Relaxed surfaces of ScNiAs (F-43m)

Miller indices refer to the conventional cell with roughly a = 5.8 Å. A slab's termination, or an adsorbate's site, needn't be the most stable one. Unless it was free, the lattice is the bulk crystal's, which may come from another functional.

A (100) slab (6 As, 6 Ni and 6 Sc atoms), relaxed in RPBE:
18
Lattice="5.8895 0 0 0 5.8895 0 0 0 23.7343" pbc="T T F"
Ni 1.472 4.417 7.827
Sc 3.072 0.124 8.945
Sc 5.762 2.821 8.945
As 2.94 2.948 8.907
As 0.005 5.887 8.907
Ni 1.472 1.472 10.413
Ni 4.417 4.417 10.421
Sc 0.014 0 11.867
As 2.959 0 11.867
Sc 2.931 2.945 11.867
As 5.876 2.945 11.867
Ni 4.417 1.472 13.313
Ni 1.472 4.417 13.321
As 0.005 0.003 14.828
As 2.94 2.942 14.828
Sc 5.762 3.069 14.789
Sc 3.072 5.765 14.789
Ni 1.472 1.472 15.907

A (100) slab with H added as an adsorbate (6 As, 1 H, 6 Ni and 6 Sc atoms), relaxed in RPBE with the first 11 atoms held:
19
Lattice="5.8895 0 0 0 5.8895 0 0 0 23.7343" pbc="T T F"
Ni 1.472 4.417 6.577
Sc 3.072 0.124 7.695
Sc 5.762 2.821 7.695
As 2.94 2.948 7.657
As 0.005 5.887 7.657
Ni 1.472 1.472 9.163
Ni 4.417 4.417 9.171
Sc 0.014 0 10.617
As 2.959 0 10.617
Sc 2.931 2.945 10.617
As 5.876 2.945 10.617
Ni 4.427 1.475 12.077
Ni 1.47 4.408 12.085
As 0.069 0.051 13.515
As 2.894 2.877 13.516
Sc 5.809 3.025 13.562
Sc 3.155 5.682 13.671
Ni 1.616 1.33 14.776
H 2.615 0.327 15.58
